Relaxed structures from a DFT study of S on W's site in free-standing monolayer 2H-WS2

They can include metastable forms and reference structures, such as a clean host or a free molecule. Learned potentials proposed many of the starting structures, and made any amorphous part.

A slab (S73W35, charge -1, net moment 1 μB), relaxed in r2SCAN+rVV10:
108
Lattice="19.0199 0 0 -9.5099 16.4717 0 0 0 19" pbc="T T F"
S 3.175 1.832 7.94
S 6.347 1.833 7.937
S 9.514 1.831 7.937
S 12.68 1.828 7.939
S -0.028 1.922 7.926
S -1.589 4.619 7.926
S 1.595 4.616 7.93
S 4.762 4.579 7.937
S 7.931 4.578 7.938
S 11.099 4.576 7.938
S 14.268 4.575 7.94
S -3.171 7.331 7.935
S 0 7.337 7.935
S 3.172 7.33 7.936
S 6.343 7.323 7.937
S 9.513 7.323 7.938
S 12.681 7.321 7.938
S -4.747 10.059 7.934
S -1.583 10.066 7.935
S 1.58 10.066 7.934
S 4.744 10.06 7.934
S 7.923 10.066 7.939
S 11.098 10.068 7.94
S -6.305 12.786 7.926
S -3.155 12.802 7.935
S -0.002 12.806 7.934
S 3.152 12.8 7.933
S 6.309 12.788 7.938
S 9.493 12.82 7.95
S -7.861 15.487 7.927
S -4.715 15.544 7.93
S 1.575 15.549 7.934
S 4.72 15.54 7.938
S 7.853 15.515 7.943
S -1.575 15.553 7.936
S 15.851 1.809 7.951
W 6.358 -0.001 9.5
S 0.667 0.384 9.499
W 7.931 2.747 9.5
W 11.097 2.746 9.5
W 14.268 2.74 9.5
W -1.62 2.81 9.5
W 1.582 2.818 9.5
W 4.766 2.751 9.5
W -3.169 5.511 9.5
W 0.005 5.516 9.5
W 3.179 5.506 9.5
W 6.345 5.493 9.5
W 9.515 5.493 9.5
W 12.683 5.491 9.5
W -4.752 8.237 9.5
W -1.587 8.243 9.5
W 1.584 8.243 9.5
W 4.754 8.237 9.5
W 7.927 8.236 9.5
W 11.098 8.237 9.5
W -6.321 10.971 9.5
W -3.164 10.975 9.5
W -0.002 10.979 9.5
W 3.159 10.974 9.5
W 6.321 10.965 9.5
W 9.507 10.985 9.5
W -7.887 13.662 9.5
W -4.73 13.717 9.5
W -1.578 13.721 9.5
W 1.574 13.719 9.5
W 4.726 13.709 9.5
W 7.883 13.724 9.499
W -6.278 16.431 9.5
W 6.317 16.433 9.5
W 0.001 16.47 9.5
W 3.148 16.463 9.5
S 15.851 1.809 11.049
S 9.492 12.82 11.05
S 3.175 1.832 11.06
S 6.347 1.834 11.062
S 9.514 1.831 11.062
S 12.679 1.828 11.061
S -0.027 1.92 11.073
S -1.588 4.619 11.074
S 1.595 4.616 11.07
S 4.762 4.579 11.062
S 7.931 4.578 11.062
S 11.099 4.576 11.062
S 14.268 4.575 11.06
S -3.171 7.331 11.066
S 0 7.337 11.065
S 3.173 7.33 11.064
S 6.343 7.323 11.062
S 9.513 7.323 11.062
S 12.681 7.321 11.062
S -4.746 10.059 11.066
S -1.583 10.066 11.065
S 1.58 10.066 11.066
S 4.744 10.06 11.066
S 7.923 10.066 11.061
S 11.097 10.068 11.06
S -6.304 12.786 11.074
S -3.155 12.802 11.065
S -0.002 12.806 11.066
S 3.152 12.8 11.067
S 6.309 12.789 11.061
S -7.862 15.488 11.071
S -4.715 15.544 11.07
S 1.575 15.549 11.066
S 4.72 15.54 11.062
S 7.855 15.515 11.055
S -1.575 15.553 11.064

A slab (S73W35, charge -1, net moment 1 μB), relaxed in HSE06:
108
Lattice="18.9535 0 0 -9.4768 16.4142 0 0 0 19" pbc="T T F"
S 3.166 1.828 7.942
S 6.327 1.829 7.942
S 9.482 1.826 7.942
S 12.636 1.822 7.944
S -0.02 1.907 7.936
S -1.581 4.601 7.931
S 1.591 4.6 7.934
S 4.747 4.565 7.941
S 7.905 4.563 7.942
S 11.062 4.561 7.943
S 14.22 4.561 7.945
S -3.159 7.306 7.939
S 0.002 7.312 7.94
S 3.162 7.306 7.94
S 6.322 7.298 7.942
S 9.482 7.298 7.943
S 12.639 7.296 7.943
S -4.729 10.026 7.94
S -1.577 10.033 7.94
S 1.575 10.032 7.939
S 4.728 10.025 7.939
S 7.896 10.031 7.944
S 11.06 10.034 7.945
S -6.284 12.745 7.931
S 6.287 12.744 7.942
S -3.145 12.76 7.94
S -0.001 12.762 7.939
S 3.141 12.756 7.938
S -7.839 15.444 7.938
S -4.699 15.492 7.934
S -1.569 15.5 7.94
S 1.57 15.496 7.939
S 4.703 15.486 7.942
S 15.796 1.803 7.955
S 9.459 12.776 7.954
S 7.827 15.461 7.952
W 6.336 0.001 9.5
W 9.478 -0.001 9.5
S 0.661 0.38 9.5
W 4.751 2.743 9.499
W 7.904 2.739 9.5
W 11.059 2.738 9.5
W 14.218 2.731 9.5
W -1.611 2.797 9.499
W 1.581 2.806 9.499
W -3.157 5.492 9.5
W 0.007 5.496 9.5
W 3.17 5.488 9.499
W 6.325 5.475 9.5
W 9.483 5.474 9.5
W 12.64 5.473 9.5
W -4.734 8.21 9.5
W -1.58 8.215 9.5
W 1.58 8.216 9.5
W 4.739 8.208 9.5
W 7.901 8.207 9.5
W 11.06 8.209 9.5
W -6.299 10.934 9.5
W -3.153 10.939 9.5
W -0.001 10.942 9.5
W 3.149 10.937 9.5
W 6.3 10.927 9.5
W 9.475 10.946 9.5
W -7.862 13.618 9.499
W -4.714 13.673 9.5
W -1.572 13.675 9.5
W 1.569 13.673 9.5
W 4.71 13.662 9.5
W 7.855 13.673 9.5
W -6.256 16.381 9.499
W 3.137 16.406 9.5
W 6.293 16.378 9.5
S 15.796 1.803 11.045
S 9.459 12.776 11.046
S 7.827 15.461 11.048
S 3.166 1.828 11.056
S 6.326 1.829 11.057
S 9.482 1.826 11.058
S 12.636 1.822 11.056
S -0.02 1.904 11.061
S -1.58 4.6 11.069
S 1.591 4.599 11.064
S 4.747 4.564 11.057
S 7.904 4.563 11.057
S 11.062 4.561 11.057
S 14.22 4.56 11.056
S -3.159 7.306 11.061
S 0.002 7.311 11.06
S 3.163 7.305 11.059
S 6.322 7.298 11.057
S 9.481 7.298 11.058
S 12.638 7.296 11.058
S -4.729 10.026 11.061
S -1.577 10.033 11.061
S 1.575 10.032 11.061
S 4.728 10.025 11.061
S 7.896 10.031 11.056
S 11.06 10.034 11.056
S -6.284 12.745 11.069
S 6.287 12.744 11.058
S -3.145 12.76 11.061
S -0.001 12.763 11.061
S 3.142 12.756 11.062
S -7.841 15.445 11.059
S -4.699 15.492 11.065
S -1.569 15.5 11.06
S 1.57 15.496 11.061
S 4.704 15.486 11.058

A slab (S73W35, charge -2), relaxed in r2SCAN+rVV10:
108
Lattice="19.0199 0 0 -9.5099 16.4717 0 0 0 19" pbc="T T F"
S 3.163 1.825 7.941
S 6.342 1.831 7.938
S 9.512 1.829 7.938
S 12.681 1.828 7.941
S 15.847 1.809 7.949
S -0.032 1.904 7.919
S -1.587 4.613 7.917
S 1.589 4.61 7.931
S 4.757 4.575 7.938
S 7.929 4.577 7.939
S 11.1 4.576 7.939
S 14.271 4.577 7.94
S -3.169 7.33 7.936
S -0.001 7.334 7.935
S 3.17 7.329 7.937
S 6.341 7.322 7.938
S 9.513 7.324 7.939
S 12.683 7.322 7.939
S -4.747 10.062 7.936
S -1.583 10.067 7.935
S 1.58 10.066 7.935
S 4.747 10.064 7.935
S 7.924 10.067 7.941
S 11.1 10.069 7.941
S -6.309 12.79 7.917
S -3.159 12.803 7.935
S -0.002 12.806 7.935
S 3.154 12.801 7.933
S 6.321 12.801 7.943
S 9.491 12.817 7.949
S -7.877 15.49 7.919
S -4.723 15.542 7.931
S 1.58 15.55 7.936
S 4.737 15.543 7.943
S 7.86 15.518 7.917
S -1.577 15.552 7.937
S 0.644 0.37 9.5
W 4.758 2.746 9.499
W 7.927 2.745 9.5
W 11.095 2.745 9.5
W 14.27 2.742 9.5
W -1.626 2.814 9.5
W 1.568 2.809 9.498
W -3.16 5.508 9.5
W -0.001 5.511 9.499
W 3.175 5.503 9.499
W 6.341 5.491 9.5
W 9.514 5.492 9.5
W 12.685 5.492 9.5
W -4.75 8.238 9.5
W -1.586 8.244 9.5
W 1.582 8.243 9.5
W 4.754 8.237 9.5
W 7.925 8.235 9.5
W 11.099 8.238 9.5
W -6.319 10.981 9.5
W -3.163 10.976 9.5
W -0.002 10.98 9.5
W 3.159 10.976 9.5
W 6.323 10.973 9.5
W 9.51 10.986 9.5
W -4.737 13.714 9.5
W -1.58 13.719 9.5
W 1.575 13.719 9.5
W 4.729 13.711 9.5
W 7.905 13.724 9.5
W 11.134 13.655 9.5
W -6.293 16.423 9.499
W -3.157 16.469 9.5
W 0.001 16.469 9.5
W 3.155 16.46 9.5
W 6.329 16.453 9.5
S 3.163 1.826 11.057
S 6.341 1.831 11.061
S 9.512 1.829 11.061
S 12.681 1.828 11.06
S 15.847 1.81 11.051
S -0.032 1.902 11.078
S -1.587 4.613 11.082
S 1.589 4.609 11.067
S 4.757 4.575 11.061
S 7.928 4.576 11.061
S 11.099 4.576 11.061
S 14.271 4.577 11.06
S -3.169 7.33 11.064
S -0.001 7.334 11.065
S 3.17 7.329 11.062
S 6.341 7.321 11.061
S 9.513 7.323 11.061
S 12.683 7.322 11.062
S -4.747 10.062 11.065
S -1.583 10.067 11.065
S 1.58 10.066 11.065
S 4.747 10.063 11.065
S 7.924 10.067 11.06
S 11.1 10.069 11.06
S -6.308 12.791 11.083
S -3.159 12.803 11.065
S -0.002 12.806 11.065
S 3.153 12.801 11.068
S 6.321 12.801 11.058
S 9.491 12.817 11.052
S -7.879 15.491 11.078
S -4.724 15.543 11.068
S 1.579 15.55 11.065
S 4.738 15.544 11.058
S 7.861 15.518 11.082
S -1.578 15.552 11.062

A slab (S73W35, charge -2), relaxed in r2SCAN+rVV10:
108
Lattice="19.0199 0 0 -9.5099 16.4717 0 0 0 19" pbc="T T F"
S 0 2.162 7.658
S 6.322 1.828 7.942
S 9.51 1.831 7.937
S 12.698 1.828 7.942
S 4.746 4.566 7.935
S 7.922 4.572 7.937
S 11.099 4.572 7.937
S 14.275 4.566 7.935
S -1.592 4.651 7.942
S 1.594 4.652 7.942
S -3.174 7.347 7.931
S 3.175 7.348 7.931
S 6.34 7.319 7.936
S 9.51 7.319 7.935
S 12.681 7.319 7.936
S 0 7.367 7.923
S -4.75 10.067 7.929
S -1.583 10.078 7.93
S 1.583 10.078 7.93
S 4.751 10.067 7.929
S 7.925 10.068 7.937
S 11.096 10.067 7.937
S -6.32 12.795 7.936
S -3.154 12.801 7.929
S 0 12.81 7.929
S 3.155 12.801 7.93
S 6.321 12.796 7.936
S 9.511 12.825 7.938
S -4.706 15.527 7.923
S 4.706 15.528 7.923
S -1.573 15.551 7.932
S 1.574 15.551 7.932
S 3.109 1.787 7.975
S 15.912 1.787 7.975
S -7.861 15.527 7.955
S 7.861 15.527 7.954
S 0.004 0.875 9.488
W 4.726 2.738 9.498
W 7.919 2.742 9.497
W 11.102 2.742 9.497
W 14.295 2.738 9.498
W -1.498 2.827 9.499
W 1.499 2.828 9.499
W -3.187 5.528 9.497
W 3.188 5.528 9.497
W 6.333 5.486 9.497
W 9.51 5.489 9.496
W 12.688 5.485 9.497
W 0.001 5.565 9.498
W -4.755 8.247 9.496
W 4.756 8.247 9.496
W 7.926 8.235 9.496
W 11.095 8.235 9.496
W -1.584 8.26 9.497
W 1.585 8.26 9.497
W -6.324 10.972 9.496
W -3.164 10.979 9.496
W 0 10.988 9.497
W 3.165 10.979 9.497
W 6.324 10.972 9.496
W 9.511 10.99 9.496
W -7.912 13.711 9.496
W -4.724 13.711 9.497
W -1.576 13.72 9.497
W 1.576 13.72 9.497
W 4.725 13.711 9.497
W 7.912 13.71 9.496
W -6.297 16.373 9.498
W 6.298 16.374 9.498
W -3.151 16.46 9.497
W 0 16.469 9.497
W 3.151 16.459 9.498
S 3.11 1.786 11.021
S 15.911 1.787 11.021
S -7.861 15.527 11.039
S 7.863 15.527 11.039
S 6.323 1.828 11.053
S 9.51 1.831 11.058
S 12.698 1.828 11.053
S 4.746 4.567 11.06
S 7.922 4.573 11.056
S 11.099 4.573 11.056
S 14.275 4.567 11.06
S -1.592 4.651 11.054
S 1.594 4.652 11.054
S -3.175 7.348 11.062
S 3.176 7.348 11.062
S 6.341 7.319 11.056
S 9.51 7.32 11.058
S 12.68 7.319 11.056
S 0 7.368 11.071
S -4.75 10.067 11.064
S -1.583 10.078 11.063
S 1.584 10.078 11.063
S 4.751 10.068 11.064
S 7.925 10.068 11.055
S 11.096 10.067 11.055
S -6.321 12.795 11.057
S -3.154 12.8 11.064
S 0 12.81 11.064
S 3.155 12.8 11.064
S 6.321 12.795 11.057
S 9.51 12.824 11.055
S -4.705 15.527 11.072
S 4.706 15.527 11.072
S -1.573 15.551 11.062
S 1.574 15.551 11.062
S 0.001 2.166 11.342

A slab (S73W35, charge -2, net moment 2 μB), relaxed in r2SCAN+rVV10:
108
Lattice="19.0199 0 0 -9.5099 16.4717 0 0 0 19" pbc="T T F"
S 3.163 1.826 7.949
S 6.34 1.829 7.94
S 9.511 1.828 7.94
S 12.678 1.828 7.939
S -0.048 1.963 7.901
S -1.591 4.631 7.927
S 1.591 4.634 7.92
S 4.754 4.575 7.94
S 7.926 4.576 7.941
S 11.096 4.575 7.939
S 14.267 4.577 7.941
S -3.172 7.335 7.935
S 0 7.345 7.935
S 3.172 7.336 7.937
S 6.339 7.322 7.94
S 9.51 7.321 7.939
S 12.68 7.32 7.939
S -4.743 10.056 7.935
S -1.579 10.069 7.935
S 1.582 10.07 7.935
S 4.746 10.063 7.934
S 7.922 10.065 7.94
S 11.098 10.066 7.941
S -6.295 12.778 7.927
S -3.148 12.798 7.935
S 0.003 12.806 7.934
S 3.155 12.802 7.934
S 6.31 12.791 7.938
S -7.834 15.448 7.901
S -4.701 15.531 7.919
S -1.57 15.55 7.936
S 1.579 15.549 7.934
S 4.723 15.54 7.937
S 15.853 1.812 7.955
S 9.496 12.821 7.955
S 7.867 15.522 7.953
S 0.784 0.451 9.502
W 4.759 2.747 9.5
W 7.925 2.743 9.5
W 11.095 2.745 9.5
W 14.264 2.742 9.5
W -1.619 2.823 9.5
W 1.545 2.851 9.5
W -3.171 5.518 9.501
W 0.005 5.527 9.501
W 3.175 5.513 9.501
W 6.338 5.49 9.501
W 9.513 5.492 9.501
W 12.68 5.491 9.501
W -4.753 8.237 9.501
W -1.586 8.249 9.501
W 1.585 8.249 9.501
W 4.752 8.242 9.501
W 7.925 8.235 9.501
W 11.096 8.235 9.501
W -6.316 10.966 9.501
W -3.159 10.973 9.501
W 0.003 10.982 9.501
W 3.161 10.976 9.501
W 6.322 10.968 9.501
W 9.507 10.981 9.501
W -7.875 13.657 9.5
W -4.721 13.712 9.5
W -1.573 13.719 9.5
W 1.577 13.721 9.5
W 4.727 13.71 9.5
W 7.88 13.727 9.5
W -6.267 16.383 9.5
W 6.318 16.431 9.5
W -3.148 16.464 9.5
W 0.004 16.465 9.5
W 3.15 16.462 9.5
S 15.852 1.812 11.045
S 9.496 12.821 11.046
S 7.868 15.523 11.047
S 3.164 1.826 11.051
S 6.34 1.829 11.061
S 9.511 1.828 11.061
S 12.678 1.828 11.061
S -0.048 1.961 11.099
S -1.59 4.631 11.074
S 1.591 4.633 11.081
S 4.754 4.575 11.061
S 7.926 4.575 11.06
S 11.096 4.575 11.062
S 14.267 4.577 11.06
S -3.172 7.335 11.066
S 0 7.345 11.067
S 3.172 7.336 11.065
S 6.339 7.322 11.061
S 9.511 7.321 11.062
S 12.68 7.32 11.062
S -4.743 10.056 11.066
S -1.579 10.069 11.066
S 1.582 10.07 11.067
S 4.746 10.063 11.067
S 7.922 10.065 11.062
S 11.098 10.066 11.06
S -6.295 12.779 11.074
S -3.148 12.799 11.066
S 0.003 12.807 11.067
S 3.155 12.802 11.067
S 6.31 12.791 11.063
S -7.835 15.449 11.099
S -4.701 15.531 11.081
S -1.57 15.55 11.065
S 1.579 15.549 11.066
S 4.723 15.54 11.063

A slab (S73W35, charge -2), relaxed in HSE06:
108
Lattice="18.9535 0 0 -9.4768 16.4142 0 0 0 19" pbc="T T F"
S 3.154 1.821 7.944
S 6.32 1.826 7.943
S 9.479 1.824 7.943
S 12.637 1.822 7.945
S -0.025 1.886 7.93
S -1.58 4.592 7.924
S 1.585 4.592 7.937
S 4.742 4.561 7.942
S 7.901 4.562 7.943
S 11.061 4.561 7.944
S 14.222 4.563 7.945
S -3.157 7.304 7.941
S 0 7.308 7.94
S 3.16 7.304 7.942
S 6.319 7.297 7.943
S 9.481 7.298 7.944
S 12.64 7.297 7.943
S -4.73 10.028 7.941
S -1.577 10.033 7.94
S 1.576 10.032 7.94
S 4.731 10.03 7.94
S 7.896 10.031 7.945
S 11.063 10.034 7.945
S -6.29 12.75 7.924
S -3.148 12.76 7.941
S -0.001 12.763 7.94
S 3.145 12.758 7.938
S 6.301 12.759 7.947
S -7.858 15.449 7.931
S -4.708 15.49 7.936
S -1.571 15.499 7.942
S 1.575 15.497 7.94
S 4.724 15.492 7.948
S 7.836 15.466 7.922
S 15.79 1.804 7.952
S 9.457 12.77 7.952
W 6.331 -0.001 9.5
S 0.633 0.362 9.502
W 4.743 2.738 9.499
W 7.9 2.736 9.5
W 11.057 2.737 9.5
W 14.219 2.734 9.5
W 1.568 2.796 9.499
W 17.334 2.797 9.5
W -3.148 5.489 9.5
W 0.002 5.491 9.5
W 3.165 5.484 9.5
W 6.32 5.473 9.5
W 9.481 5.474 9.5
W 12.641 5.474 9.5
W -4.733 8.21 9.5
W -1.579 8.215 9.5
W 1.578 8.214 9.5
W 4.738 8.209 9.5
W 7.899 8.206 9.5
W 11.061 8.21 9.5
W -6.298 10.943 9.5
W -3.152 10.939 9.5
W -0.001 10.943 9.5
W 3.15 10.938 9.5
W 6.302 10.935 9.5
W 9.478 10.945 9.5
W 11.089 13.611 9.5
W -4.721 13.67 9.5
W -1.574 13.674 9.5
W 1.571 13.673 9.5
W 4.715 13.665 9.5
W 7.881 13.674 9.5
W -6.272 16.374 9.499
W 0.002 16.412 9.5
W 3.145 16.404 9.5
W 6.307 16.402 9.5
S 15.79 1.805 11.048
S 9.457 12.77 11.048
S 3.154 1.821 11.054
S 6.32 1.826 11.057
S 9.479 1.824 11.057
S 12.637 1.822 11.055
S -0.025 1.884 11.067
S -1.579 4.592 11.076
S 1.585 4.591 11.062
S 4.741 4.56 11.057
S 7.901 4.561 11.056
S 11.061 4.561 11.056
S 14.222 4.563 11.055
S -3.157 7.304 11.06
S 0 7.308 11.06
S 3.16 7.304 11.058
S 6.319 7.297 11.057
S 9.481 7.298 11.056
S 12.64 7.297 11.057
S -4.73 10.028 11.06
S -1.577 10.033 11.061
S 1.576 10.032 11.061
S 4.732 10.029 11.06
S 7.896 10.031 11.055
S 11.063 10.034 11.055
S -6.29 12.75 11.076
S -3.148 12.76 11.06
S -0.001 12.763 11.061
S 3.145 12.758 11.063
S 6.302 12.759 11.053
S -7.86 15.45 11.067
S -4.709 15.491 11.063
S -1.571 15.499 11.058
S 1.575 15.497 11.06
S 4.724 15.492 11.053
S 7.836 15.466 11.078

A slab (S73W35, charge -2), relaxed in HSE06:
108
Lattice="18.9535 0 0 -9.4768 16.4142 0 0 0 19" pbc="T T F"
S 0 2.151 7.676
S 6.3 1.82 7.949
S 9.477 1.822 7.944
S 12.653 1.819 7.949
S 4.729 4.549 7.941
S 14.225 4.548 7.942
S -1.586 4.636 7.947
S 1.587 4.637 7.947
S 7.894 4.554 7.945
S 11.06 4.554 7.945
S -3.164 7.32 7.939
S 0 7.342 7.93
S 3.165 7.321 7.939
S 6.318 7.291 7.945
S 9.477 7.29 7.943
S 12.636 7.29 7.945
S -4.735 10.031 7.937
S -1.578 10.042 7.938
S 1.578 10.042 7.938
S 4.735 10.031 7.937
S 7.896 10.028 7.945
S 11.058 10.028 7.945
S -6.302 12.749 7.945
S 6.302 12.749 7.945
S -3.144 12.754 7.937
S 0 12.764 7.937
S 3.144 12.754 7.938
S 9.477 12.772 7.943
S -4.688 15.469 7.929
S -1.568 15.494 7.94
S 1.568 15.494 7.94
S 4.688 15.469 7.93
S 3.099 1.775 7.981
S 15.855 1.774 7.982
S -7.833 15.472 7.963
S 7.832 15.472 7.962
S 0.004 0.881 9.483
W 4.709 2.726 9.499
W 7.891 2.73 9.5
W 11.062 2.73 9.5
W 14.244 2.726 9.5
W -1.497 2.82 9.499
W 1.499 2.821 9.499
W -3.176 5.506 9.5
W 0 5.546 9.499
W 3.177 5.506 9.499
W 6.311 5.463 9.5
W 9.477 5.467 9.5
W 12.643 5.463 9.5
W -4.74 8.216 9.5
W -1.579 8.23 9.5
W 1.579 8.23 9.5
W 4.74 8.217 9.5
W 7.898 8.202 9.5
W 11.056 8.202 9.5
W -6.303 10.931 9.5
W -3.154 10.939 9.5
W 0 10.948 9.5
W 3.154 10.939 9.5
W 6.303 10.932 9.5
W 9.477 10.946 9.5
W -4.708 13.662 9.5
W -1.571 13.67 9.5
W 1.571 13.67 9.5
W 4.709 13.661 9.5
W 7.892 13.656 9.499
W 11.061 13.657 9.499
W -6.275 16.312 9.5
W 6.275 16.312 9.501
W -3.14 16.401 9.5
W 0 16.409 9.5
W 3.14 16.401 9.5
S 3.099 1.775 11.017
S 15.855 1.775 11.018
S -7.835 15.475 11.034
S 7.834 15.474 11.035
S 6.3 1.82 11.05
S 9.477 1.822 11.056
S 12.653 1.82 11.051
S 4.729 4.548 11.057
S 14.225 4.548 11.058
S -1.585 4.635 11.052
S 1.587 4.635 11.051
S 7.894 4.554 11.055
S 11.06 4.554 11.055
S -3.164 7.32 11.06
S 0 7.342 11.069
S 3.165 7.32 11.06
S 6.318 7.29 11.055
S 9.477 7.29 11.057
S 12.636 7.29 11.055
S -4.735 10.031 11.063
S -1.578 10.042 11.062
S 1.578 10.042 11.062
S 4.735 10.031 11.063
S 7.897 10.028 11.054
S 11.057 10.028 11.055
S 6.303 12.75 11.055
S -6.303 12.75 11.054
S -3.144 12.754 11.063
S 0 12.764 11.063
S 3.144 12.754 11.063
S 9.477 12.773 11.056
S -4.688 15.469 11.07
S -1.568 15.495 11.06
S 1.568 15.494 11.06
S 4.688 15.469 11.07
S 0 2.154 11.324

A slab (S73W35, charge -2, net moment 2 μB), relaxed in HSE06:
108
Lattice="18.9535 0 0 -9.4768 16.4142 0 0 0 19" pbc="T T F"
S 6.317 1.822 7.944
S 9.478 1.823 7.943
S 12.633 1.822 7.943
S -0.044 1.953 7.911
S -1.585 4.615 7.933
S 1.584 4.622 7.923
S 4.737 4.559 7.944
S 7.898 4.559 7.944
S 11.057 4.56 7.943
S 14.217 4.562 7.945
S -3.16 7.31 7.939
S 0.001 7.321 7.938
S 3.161 7.312 7.941
S 6.318 7.296 7.943
S 9.477 7.296 7.943
S 12.636 7.295 7.943
S -4.726 10.022 7.939
S -1.573 10.034 7.939
S 1.578 10.036 7.938
S 4.73 10.028 7.938
S 7.895 10.03 7.944
S 11.059 10.032 7.946
S -6.273 12.735 7.933
S 6.289 12.747 7.942
S -3.136 12.753 7.938
S 0.004 12.762 7.938
S 3.145 12.758 7.937
S -7.806 15.399 7.91
S -4.681 15.474 7.921
S -1.563 15.495 7.94
S 1.574 15.496 7.938
S 4.707 15.487 7.942
S 3.15 1.818 7.956
S 15.796 1.807 7.959
S 9.463 12.777 7.959
S 7.839 15.469 7.959
S 0.796 0.458 9.504
W 4.742 2.737 9.5
W 7.897 2.733 9.5
W 11.055 2.736 9.499
W 14.213 2.733 9.5
W -1.614 2.811 9.5
W 1.54 2.848 9.501
W -3.161 5.5 9.5
W 0.006 5.511 9.501
W 3.163 5.495 9.5
W 6.316 5.472 9.5
W 9.479 5.472 9.5
W 12.635 5.472 9.5
W -4.736 8.209 9.5
W -1.58 8.221 9.5
W 1.58 8.222 9.5
W 4.737 8.213 9.5
W 7.898 8.206 9.5
W 11.057 8.207 9.5
W -6.294 10.928 9.5
W -3.147 10.935 9.5
W 0.003 10.944 9.5
W 3.151 10.939 9.5
W 6.301 10.93 9.5
W 9.474 10.943 9.5
W -7.848 13.613 9.5
W -4.701 13.663 9.5
W -1.566 13.671 9.5
W 1.573 13.673 9.5
W 4.712 13.663 9.5
W 7.854 13.677 9.5
W -6.238 16.323 9.5
W -3.136 16.405 9.5
W 0.005 16.409 9.5
W 3.139 16.405 9.5
W 6.294 16.378 9.5
S 3.151 1.818 11.045
S 15.795 1.807 11.041
S 9.463 12.777 11.041
S 7.84 15.469 11.04
S 6.318 1.822 11.055
S 9.478 1.823 11.056
S 12.633 1.822 11.056
S -0.046 1.952 11.09
S -1.585 4.615 11.068
S 1.584 4.622 11.079
S 4.738 4.559 11.056
S 7.898 4.559 11.055
S 11.057 4.559 11.056
S 14.216 4.562 11.055
S -3.16 7.311 11.061
S 0.001 7.322 11.062
S 3.162 7.312 11.06
S 6.318 7.296 11.056
S 9.477 7.296 11.057
S 12.636 7.295 11.057
S -4.726 10.022 11.061
S -1.573 10.034 11.061
S 1.578 10.036 11.062
S 4.73 10.029 11.061
S 7.894 10.03 11.056
S 11.059 10.031 11.055
S -6.272 12.735 11.068
S 6.289 12.747 11.058
S -3.135 12.753 11.062
S 0.004 12.762 11.061
S 3.145 12.758 11.062
S -7.808 15.401 11.09
S -4.68 15.474 11.079
S -1.563 15.496 11.059
S 1.574 15.496 11.061
S 4.707 15.487 11.058

A slab (S73W35, charge +2), relaxed in rev-vdW-DF2:
108
Lattice="19.0394 0 0 -9.5197 16.4886 0 0 0 19" pbc="T T F"
S 3.204 1.85 7.912
S 6.368 1.843 7.921
S 9.526 1.839 7.919
S 12.695 1.835 7.92
S 15.893 1.805 7.946
S -0.03 1.943 7.924
S -1.584 4.642 7.906
S 1.609 4.615 7.918
S 4.78 4.593 7.921
S 7.948 4.589 7.919
S 11.113 4.583 7.923
S 14.279 4.577 7.924
S -3.177 7.335 7.922
S 0.003 7.345 7.921
S 3.181 7.337 7.918
S 6.356 7.33 7.919
S 9.526 7.332 7.923
S 12.696 7.33 7.917
S -4.756 10.07 7.922
S -1.586 10.077 7.918
S 1.579 10.072 7.918
S 4.746 10.063 7.92
S 7.937 10.076 7.92
S 11.103 10.078 7.924
S -6.291 12.796 7.906
S -3.157 12.819 7.921
S -0.008 12.82 7.918
S 3.146 12.809 7.917
S 6.285 12.776 7.909
S 9.509 12.861 7.946
S -7.852 15.491 7.924
S 4.688 15.543 7.909
S 7.809 15.501 7.934
S -4.718 15.575 7.918
S -1.575 15.575 7.918
S 1.568 15.567 7.92
W 3.245 0.006 9.5
W 6.372 0.007 9.5
W 9.518 0.006 9.499
W 12.664 0.002 9.499
S 0.642 0.368 9.502
W 11.111 2.749 9.499
W 14.288 2.738 9.499
W -1.601 2.849 9.5
W 1.627 2.807 9.5
W 4.788 2.764 9.5
W 7.948 2.76 9.499
W -3.176 5.505 9.5
W 0.011 5.517 9.5
W 3.192 5.515 9.5
W 6.364 5.503 9.499
W 9.528 5.501 9.499
W 12.697 5.503 9.5
W 1.592 8.248 9.5
W 4.764 8.24 9.499
W 7.936 8.248 9.499
W 11.115 8.244 9.5
W 14.277 8.243 9.5
W -1.589 8.253 9.5
W -6.34 10.986 9.5
W -3.168 10.986 9.5
W -0.004 10.99 9.499
W 3.157 10.981 9.499
W 6.334 10.966 9.499
W 9.515 11.005 9.499
W -7.854 13.677 9.5
W -4.736 13.74 9.5
W -1.581 13.743 9.499
W 1.569 13.732 9.499
W 4.721 13.718 9.498
W 7.825 13.718 9.498
W 6.273 16.406 9.498
S 6.368 1.843 11.078
S 9.527 1.839 11.079
S 12.695 1.835 11.078
S 15.893 1.804 11.051
S -0.03 1.943 11.077
S 3.204 1.85 11.088
S -1.584 4.642 11.094
S 1.61 4.615 11.082
S 4.78 4.594 11.078
S 7.948 4.589 11.08
S 11.113 4.583 11.075
S 14.279 4.576 11.075
S -3.177 7.335 11.077
S 0.003 7.345 11.078
S 3.182 7.337 11.081
S 6.356 7.331 11.079
S 9.525 7.332 11.075
S 12.695 7.33 11.082
S -4.756 10.07 11.077
S -1.586 10.077 11.082
S 1.579 10.073 11.08
S 4.746 10.063 11.077
S 7.937 10.077 11.078
S 11.102 10.078 11.075
S -6.292 12.796 11.094
S -3.157 12.819 11.078
S -0.007 12.82 11.08
S 3.146 12.809 11.08
S 6.285 12.777 11.088
S 9.508 12.861 11.051
S -7.852 15.491 11.077
S 4.688 15.543 11.088
S 7.811 15.502 11.06
S -4.718 15.575 11.082
S -1.574 15.575 11.081
S 1.569 15.567 11.078
